Relaxed surfaces of InTa3 (Pm-3n)

Miller indices refer to the conventional cell with roughly a = 5.3 Å. A slab's termination, or an adsorbate's site, needn't be the most stable one. Unless it was free, the lattice is the bulk crystal's, which may come from another functional.

A (211) slab (10 In and 30 Ta atoms), relaxed in r2SCAN:
40
Lattice="7.4929 0 0 0 9.1768 0 0 0 24.6335" pbc="T T F"
In 3.816 1.335 7.827
Ta 1.114 2.571 7.755
In 3.677 5.923 7.827
Ta 6.379 7.16 7.755
Ta 5.842 3.533 8.07
Ta 1.65 8.121 8.07
Ta 6.79 0.76 8.66
Ta 0.703 5.348 8.66
Ta 2.766 3.779 9.648
Ta 4.727 8.368 9.648
Ta 1.852 0.726 10.034
Ta 5.641 5.314 10.034
In 0.039 3.032 10.332
In 7.454 7.62 10.332
Ta 4.744 2.287 10.581
Ta 2.749 6.876 10.581
Ta 6.503 0.745 11.78
Ta 0.99 5.333 11.78
In 3.746 0 12.317
Ta 2.003 2.294 12.317
In 3.746 4.588 12.317
Ta 5.49 6.883 12.317
Ta 6.503 3.844 12.854
Ta 0.99 8.432 12.854
Ta 4.744 2.301 14.053
Ta 2.749 6.89 14.053
In 0.039 1.557 14.302
In 7.454 6.145 14.302
Ta 1.852 3.863 14.599
Ta 5.641 8.451 14.599
Ta 2.766 0.809 14.985
Ta 4.727 5.397 14.985
Ta 6.79 3.829 15.973
Ta 0.703 8.417 15.973
Ta 5.842 1.056 16.563
Ta 1.65 5.644 16.563
In 3.816 3.254 16.806
In 3.677 7.842 16.806
Ta 1.114 2.017 16.878
Ta 6.379 6.605 16.878

A (210) slab (20 In and 60 Ta atoms), relaxed in r2SCAN:
80
Lattice="5.2982 0 0 0 23.6945 0 0 0 26.7472" pbc="T T F"
In 0 23.556 7.416
In 2.649 3.378 8.333
In 2.649 15.214 8.259
Ta 0 16.611 8.346
Ta 0 4.781 8.365
Ta 2.649 0.347 8.641
Ta 2.649 12.134 8.669
Ta 2.649 6.311 8.811
Ta 2.649 18.131 8.806
Ta 1.369 21.362 8.847
Ta 3.929 21.362 8.847
Ta 1.396 9.55 8.857
Ta 3.902 9.55 8.857
Ta 0 2.314 9.16
Ta 0 14.231 9.254
In 0 7.198 9.842
In 0 18.998 9.85
Ta 0 11.751 10.147
Ta 0 23.671 10.381
Ta 2.649 13.652 10.845
Ta 2.649 1.748 10.894
Ta 1.336 4.746 10.862
Ta 3.963 4.746 10.862
Ta 1.338 16.534 10.862
Ta 3.96 16.534 10.862
Ta 2.649 7.776 10.988
Ta 2.649 19.578 11.001
In 2.649 10.724 11.149
In 2.649 22.526 11.122
Ta 0 9.506 11.728
Ta 0 21.299 11.684
In 0 2.401 12.107
In 0 14.148 12.142
Ta 0 7.087 12.804
Ta 0 18.943 12.82
Ta 1.319 0.047 13.332
Ta 3.98 0.047 13.332
Ta 2.649 2.949 13.297
Ta 2.649 14.826 13.307
In 2.649 5.924 13.374
Ta 1.319 11.8 13.415
Ta 3.98 11.8 13.415
In 2.649 17.771 13.374
Ta 2.649 20.716 13.441
Ta 2.649 8.898 13.45
Ta 0 4.76 13.944
Ta 0 16.598 13.927
In 0 9.446 14.64
In 0 21.394 14.605
Ta 0 2.342 15.02
Ta 0 14.243 15.063
In 2.649 1.123 15.598
In 2.649 13.016 15.625
Ta 2.649 15.964 15.746
Ta 2.649 4.071 15.759
Ta 1.336 7.101 15.885
Ta 3.963 7.101 15.885
Ta 2.649 10.099 15.853
Ta 1.338 19.008 15.885
Ta 3.96 19.008 15.885
Ta 2.649 21.89 15.902
Ta 0 11.871 16.366
Ta 0 0.096 16.601
In 0 4.649 16.905
In 0 16.543 16.898
Ta 0 21.311 17.493
Ta 0 9.534 17.587
Ta 1.396 2.297 17.89
Ta 3.902 2.297 17.89
Ta 2.649 5.536 17.936
Ta 1.369 14.179 17.901
Ta 3.929 14.179 17.901
Ta 2.649 17.41 17.941
Ta 2.649 11.5 18.106
Ta 2.649 23.408 18.078
Ta 0 7.067 18.382
In 2.649 8.469 18.414
Ta 0 18.931 18.401
In 2.649 20.328 18.489
In 0 11.986 19.332

A (100) slab (12 In and 36 Ta atoms), relaxed in r2SCAN with the first 16 atoms held:
48
Lattice="7.4929 0 0 0 7.4929 0 0 0 29.4702" pbc="T T F"
In 3.746 0 12.748
Ta 6.556 0.937 12.748
Ta 4.683 2.81 12.748
In 0 3.746 12.748
Ta 2.81 4.683 12.748
Ta 0.937 6.556 12.748
Ta 1.873 1.873 14.073
Ta 5.62 5.62 14.073
In 0 0 15.397
Ta 4.683 0.937 15.397
Ta 6.556 2.81 15.397
In 3.746 3.746 15.397
Ta 0.937 4.683 15.397
Ta 2.81 6.556 15.397
Ta 1.873 1.873 16.722
Ta 5.62 5.62 16.722
In 3.746 0 7.228
In 0 3.746 7.214
Ta 6.554 0.943 7.711
Ta 4.689 2.808 7.711
Ta 2.804 4.685 7.711
Ta 0.939 6.55 7.711
Ta 1.871 1.876 8.622
Ta 5.622 5.617 8.622
Ta 4.686 0.94 10.044
Ta 6.55 2.804 10.036
Ta 0.943 4.689 10.036
Ta 2.806 6.553 10.044
In 0 0 10.202
In 3.746 3.746 10.202
Ta 1.875 1.871 11.419
Ta 5.618 5.621 11.419
In 0 3.746 17.921
In 3.746 0 17.953
Ta 6.541 0.912 18.071
Ta 4.658 2.795 18.071
Ta 2.835 4.698 18.071
Ta 0.952 6.581 18.071
Ta 1.914 1.833 19.517
Ta 5.579 5.66 19.517
Ta 6.498 2.752 20.38
Ta 0.995 4.741 20.38
Ta 4.628 0.882 20.516
Ta 2.865 6.611 20.516
In 0 0 21.009
In 3.746 3.746 21.009
Ta 1.106 2.64 21.961
Ta 6.386 4.853 21.961

A (100) slab (12 In and 36 Ta atoms), relaxed in r2SCAN:
48
Lattice="7.4929 0 0 0 7.4929 0 0 0 30.7947" pbc="T T F"
Ta 1.873 1.873 7.613
In 3.831 3.831 8.527
In 7.408 7.408 8.527
Ta 4.566 1.019 8.967
Ta 6.674 2.727 8.967
Ta 1.019 4.566 8.967
Ta 2.727 6.674 8.967
Ta 5.62 5.62 9.981
Ta 1.873 1.873 10.094
Ta 6.539 0.93 11.353
Ta 4.701 2.816 11.353
Ta 2.816 4.701 11.353
Ta 0.93 6.539 11.353
In 7.483 3.756 11.52
In 3.756 7.483 11.52
Ta 5.62 5.62 12.711
Ta 1.873 1.873 12.791
In 3.75 3.75 14.032
In 7.49 7.49 14.032
Ta 4.68 0.937 14.098
Ta 6.559 2.809 14.098
Ta 0.937 4.68 14.098
Ta 2.809 6.559 14.098
Ta 1.873 1.873 15.42
Ta 5.62 5.62 15.375
Ta 6.556 0.934 16.697
Ta 4.684 2.813 16.697
Ta 2.813 4.684 16.697
Ta 0.934 6.556 16.697
In 3.743 0.003 16.763
In 0.003 3.743 16.763
Ta 5.62 5.62 18.003
Ta 1.873 1.873 18.083
In 0.01 0.01 19.275
In 3.737 3.737 19.275
Ta 4.677 0.954 19.442
Ta 6.562 2.792 19.442
Ta 0.954 4.677 19.442
Ta 2.792 6.562 19.442
Ta 5.62 5.62 20.7
Ta 1.873 1.873 20.813
Ta 6.473 0.819 21.827
Ta 4.766 2.927 21.827
Ta 2.927 4.766 21.827
Ta 0.819 6.473 21.827
In 3.662 0.085 22.268
In 0.085 3.662 22.268
Ta 5.62 5.62 23.182

A (210) slab (10 In and 30 Ta atoms), relaxed in r2SCAN with the first 16 atoms held:
40
Lattice="5.2982 0 0 0 11.8472 0 0 0 26.1549" pbc="T T F"
Ta 0 4.739 11.004
In 0 9.478 11.597
Ta 0 2.369 12.189
In 2.649 1.185 12.781
Ta 2.649 4.147 12.781
Ta 1.325 7.108 12.781
Ta 3.974 7.108 12.781
Ta 2.649 10.07 12.781
Ta 0 0 13.374
In 0 4.739 13.966
Ta 0 9.478 14.558
Ta 1.325 2.369 15.151
Ta 3.974 2.369 15.151
Ta 2.649 5.331 15.151
In 2.649 8.293 15.151
Ta 2.649 11.255 15.151
Ta 0 0.028 7.747
In 2.649 10.479 7.678
Ta 2.649 7.422 8.091
Ta 2.649 1.549 8.189
Ta 1.393 4.813 8.257
Ta 3.905 4.813 8.257
Ta 0 9.511 8.675
In 0 2.421 9.214
Ta 0 7.065 9.596
Ta 2.649 3.031 10.341
Ta 2.649 8.927 10.289
Ta 1.335 11.817 10.279
Ta 3.963 11.817 10.279
In 2.649 5.994 10.539
Ta 0 7.091 15.744
In 0 11.803 16.327
Ta 0 4.789 16.918
Ta 2.649 0.836 17.322
Ta 1.369 9.451 17.369
Ta 3.929 9.451 17.369
Ta 2.649 6.722 17.503
Ta 0 2.369 17.742
In 2.649 3.729 17.732
In 0 7.212 18.71

A (311) slab (28 In and 84 Ta atoms), relaxed in r2SCAN with the first 42 atoms held:
112
Lattice="12.978 0 0 -4.326 14.3477 0 0 0 26.0824" pbc="T T F"
In 2.163 0.652 11.044
In 0 7.826 11.044
Ta 0.541 3.098 11.444
Ta 3.785 3.098 11.444
Ta 6.489 4.891 11.444
Ta -1.622 10.272 11.444
Ta 1.622 10.272 11.444
Ta 4.326 12.065 11.444
In 6.489 1.957 11.843
In 4.326 9.13 11.843
Ta 9.193 0.815 12.242
Ta 12.437 0.815 12.242
Ta 4.326 6.196 12.242
Ta 7.03 7.989 12.242
Ta 10.274 7.989 12.242
Ta 2.163 13.369 12.242
In 10.815 3.261 12.642
In 8.652 10.435 12.642
Ta 4.326 0.326 13.041
Ta -0.541 5.706 13.041
Ta 9.193 5.706 13.041
Ta 2.163 7.5 13.041
Ta -2.704 12.88 13.041
Ta 7.03 12.88 13.041
In 2.163 4.565 13.441
In 0 11.739 13.441
Ta 2.163 1.63 13.84
Ta 4.867 3.424 13.84
Ta 8.111 3.424 13.84
Ta 0 8.804 13.84
Ta 2.704 10.598 13.84
Ta 5.948 10.598 13.84
In 6.489 5.87 14.239
In 4.326 13.043 14.239
Ta 7.03 1.141 14.639
Ta 10.274 1.141 14.639
Ta 0 2.935 14.639
Ta 4.867 8.315 14.639
Ta 8.111 8.315 14.639
Ta -2.163 10.109 14.639
In 0 0 15.038
In -2.163 7.174 15.038
In 6.338 9.815 7.627
In 8.576 2.693 7.696
Ta 4.063 7.938 7.74
Ta 10.522 0.368 7.79
Ta 8.297 7.544 7.807
Ta 10.013 5.216 8.257
Ta 7.832 12.303 8.282
Ta 4.997 12.432 8.405
In -0.019 3.718 8.472
Ta 7.117 5.18 8.483
Ta 0.384 6.649 8.533
In -1.994 10.889 8.513
Ta -1.817 13.906 8.518
Ta 0.817 9.533 8.922
Ta 2.687 2.457 9.002
Ta 0.089 0.748 9.123
Ta -2.064 7.908 9.09
Ta 6.038 2.847 9.162
In 4.238 5.212 9.211
Ta 3.838 10.124 9.211
In 2.079 12.46 9.258
Ta 8.166 0.547 9.67
Ta 5.955 7.668 9.665
Ta 10.802 2.21 9.827
Ta 8.715 9.424 9.795
Ta 4.798 0.642 9.921
Ta 2.694 7.697 9.981
In 8.67 6.555 10.403
In 6.513 13.704 10.405
Ta -1.571 5.372 10.486
Ta 6.513 10.8 10.537
Ta -3.672 12.529 10.455
Ta 8.656 3.652 10.598
Ta 1.632 5.297 10.631
Ta -0.514 12.578 10.667
Ta 10.832 4.181 15.432
Ta 8.629 11.4 15.439
Ta 3.73 6.075 15.539
Ta 1.599 13.238 15.497
Ta 0.488 5.989 15.605
Ta -1.684 13.139 15.611
In 4.297 1.293 15.676
In 2.132 8.502 15.68
Ta 8.64 5.595 16.133
Ta 2.713 3.68 16.245
Ta 6.462 12.876 16.153
Ta 0.547 10.88 16.292
Ta 5.934 3.74 16.416
Ta 3.709 10.957 16.404
In 6.518 9.887 16.829
In 8.725 2.65 16.86
Ta 6.351 6.964 16.882
Ta 4.211 14.031 16.922
Ta 1.679 1.222 16.981
Ta -0.498 8.4 16.964
Ta 11.542 1.2 17.088
Ta 9.227 8.226 17.124
Ta 11.149 5.996 17.548
Ta 6.345 1.027 17.603
In 0.092 3.749 17.614
In -2.151 10.878 17.572
Ta 8.967 13.245 17.561
Ta 4.113 8.254 17.661
Ta 1.8 6.597 17.797
Ta -0.407 13.79 17.826
Ta 4.065 2.35 18.268
Ta 1.84 9.493 18.297
Ta 7.329 4.975 18.352
In 4.414 5.331 18.438
In 2.184 12.497 18.402

A (310) slab (14 In and 42 Ta atoms), relaxed in r2SCAN with the first 20 atoms held:
56
Lattice="5.2982 0 0 0 16.7545 0 0 0 26.2093" pbc="T T F"
Ta 2.649 7.121 11.22
Ta 0 11.309 11.22
In 0 1.675 11.639
In 2.649 10.053 11.639
Ta 0 8.796 12.057
Ta 2.649 12.985 12.057
Ta 1.325 15.917 12.476
Ta 3.974 15.917 12.476
Ta 2.649 2.094 12.895
Ta 0 6.283 12.895
In 2.649 5.026 13.314
In 0 13.404 13.314
Ta 0 3.77 13.733
Ta 2.649 7.958 13.733
Ta 1.325 10.89 14.152
Ta 3.974 10.89 14.152
Ta 0 1.257 14.571
Ta 2.649 13.822 14.571
In 2.649 0 14.99
In 0 8.377 14.99
Ta 1.35 14.225 7.784
Ta 3.948 14.225 7.784
Ta 2.649 0.104 7.924
In 2.649 3.222 7.914
In 0 11.597 8.079
Ta 0 4.588 8.188
Ta 0 2.119 8.748
Ta 2.649 6.06 8.825
Ta 1.362 9.262 9.27
Ta 3.936 9.262 9.27
Ta 2.649 12.074 9.369
Ta 0 16.337 9.413
In 0 6.77 9.956
In 2.649 15.098 10.131
Ta 2.649 1.299 10.263
Ta 0 13.804 10.346
Ta 1.336 4.187 10.668
Ta 3.963 4.187 10.668
Ta 2.649 2.909 15.438
Ta 0 15.483 15.434
Ta 1.323 5.839 15.948
Ta 3.975 5.839 15.948
Ta 0 13.002 16.236
Ta 2.649 8.803 16.304
In 0 3.263 16.662
In 2.649 11.84 16.804
Ta 0 10.416 16.978
Ta 2.649 14.882 17.106
Ta 1.375 0.797 17.378
Ta 3.923 0.797 17.378
Ta 2.649 3.954 17.814
Ta 0 8.019 17.9
Ta 0 5.45 18.389
In 0 15.133 18.381
Ta 2.649 9.594 18.646
In 2.649 6.767 18.663
